Relaxed structures from a DFT study of Ru(chd)(CO)3 adsorbed on Ru/Si-terminated CsCl-type RuSi(110) precovered with 12.9 Si per nm²

They can include metastable forms and reference structures, such as a clean host or a free molecule. Learned potentials proposed many of the starting structures, and made any amorphous part.

A slab (C9H8O3Ru57Si78), relaxed in rev-vdW-DF2 with the first 56 atoms held:
155
Lattice="14.3579 0 0 -4.786 11.8446 0 0 0 27.5" pbc="T T F"
Si 3.59 0 6
Si 10.768 0 6
Ru 1.196 0.846 6
Ru 8.375 0.846 6
Si 5.982 1.692 6
Si 13.161 1.692 6
Ru 3.59 2.538 6
Ru 10.768 2.538 6
Si 1.196 3.384 6
Si 8.375 3.384 6
Ru -1.196 4.23 6
Ru 5.982 4.23 6
Si 3.59 5.076 6
Si 10.768 5.076 6
Ru 1.196 5.922 6
Ru 8.375 5.922 6
Si -1.196 6.768 6
Si 5.982 6.768 6
Ru 3.59 7.614 6
Ru 10.768 7.614 6
Si 1.197 8.46 6
Si 8.375 8.46 6
Ru -1.196 9.306 6
Ru 5.982 9.306 6
Si -3.59 10.152 6
Si 3.59 10.152 6
Ru 1.197 10.999 6
Ru 8.375 10.999 6
Si 0 0 8.072
Si 7.179 0 8.072
Ru 4.786 0.846 8.072
Ru 11.965 0.846 8.072
Si 2.393 1.692 8.072
Si 9.572 1.692 8.072
Ru 0 2.538 8.072
Ru 7.179 2.538 8.072
Si 4.786 3.384 8.072
Si 11.965 3.384 8.072
Ru 2.393 4.23 8.072
Ru 9.572 4.23 8.072
Si 0 5.076 8.072
Si 7.179 5.076 8.072
Ru -2.393 5.922 8.072
Ru 4.786 5.922 8.072
Si 2.393 6.768 8.072
Si 9.572 6.768 8.072
Ru 0 7.614 8.072
Ru 7.179 7.614 8.072
Si -2.393 8.46 8.072
Si 4.786 8.46 8.072
Ru 2.393 9.306 8.072
Ru 9.572 9.306 8.072
Si 0 10.152 8.072
Si 7.179 10.152 8.072
Ru -2.393 10.999 8.072
Ru 4.786 10.999 8.072
Ru 1.203 0.837 10.126
Si 13.183 1.677 10.125
Ru 10.778 2.527 10.123
Si 1.218 3.37 10.133
Ru -1.187 4.245 10.109
Ru 5.984 4.217 10.139
Si 3.59 5.06 10.134
Si 10.778 5.07 10.129
Ru 8.372 5.935 10.138
Si 5.962 6.768 10.142
Ru 3.582 7.606 10.109
Ru 10.759 7.615 10.132
Si -3.601 10.145 10.143
Ru 8.387 10.961 10.133
Si 10.78 0.001 10.186
Ru 8.365 0.871 10.171
Si 5.998 1.71 10.197
Ru 3.605 2.518 10.199
Si 8.378 3.393 10.177
Ru 1.17 5.973 10.225
Si -1.208 6.785 10.172
Si 8.341 8.445 10.153
Si 1.185 8.479 10.17
Ru -1.194 9.294 10.213
Ru 5.968 9.32 10.152
Si 3.601 10.173 10.161
Ru 1.193 11.027 10.152
Si -1.195 11.841 10.213
Ru 0.034 2.563 12.147
Si 11.996 3.324 12.12
Si -0.017 5.051 12.124
Si 2.431 6.81 12.149
Ru 12.059 0.869 12.159
Si 2.422 1.709 12.249
Si 9.547 1.731 12.193
Ru 9.664 4.263 12.172
Si 7.136 5.107 12.152
Ru -2.352 5.934 12.196
Ru 4.738 5.89 12.17
Si 9.593 6.734 12.169
Ru 7.115 7.59 12.222
Si -2.48 8.412 12.216
Si 4.788 8.447 12.194
Ru 9.537 9.25 12.249
Ru 2.449 9.288 12.158
Si 0.072 10.156 12.174
Si 7.2 10.187 12.227
Ru -2.512 11.03 12.249
Ru 4.823 11.042 12.247
Si 2.407 11.836 12.25
Si 9.54 11.834 12.212
Ru 7.197 2.642 12.296
Si 4.767 3.348 12.274
Ru 2.413 4.206 12.321
Ru 4.795 0.763 12.358
Ru -0.102 7.758 12.536
Si 0.809 3.983 14.218
Si 11.349 4.348 14.332
Si -1.005 5.639 14.303
Si 3.14 5.617 14.253
Si 8.744 7.856 14.325
Si 11.904 1.942 14.403
Si 9.277 5.429 14.415
Si 1.849 7.724 14.375
Si -1.309 9.2 14.37
Si -1.035 11.589 14.394
Si 9.934 0.601 14.485
Si -0.082 1.779 14.47
Si 7.787 1.778 14.544
Si 7.309 4.106 14.495
Si 5.515 5.808 14.488
Si -3.727 9.382 14.48
Si 2.614 9.923 14.542
Si 4.963 10.086 14.524
Si -3.4 11.719 14.536
Si 6.379 8.049 14.565
Si 6.093 0.137 14.671
Si -0.199 7.472 15.462
H 2.67 2.685 15.699
H 5.159 3.149 15.951
C 3.228 2.31 16.56
C 4.616 2.566 16.701
H 1.517 1.619 17.682
C 2.611 1.675 17.694
H -1.628 11.444 17.746
C 5.191 2.152 17.949
H 5.418 0.019 17.977
O 0.918 5.201 17.96
H 6.215 2.487 18.148
C 1.916 4.631 18.084
O 5.334 6.113 18.237
Ru 3.532 3.62 18.297
C 4.643 5.188 18.272
C 3.32 0.509 18.357
C 4.827 0.79 18.51
H 2.859 0.308 19.336
H 5.13 0.733 19.566
C 3.446 3.317 20.188
O 3.414 3.057 21.312
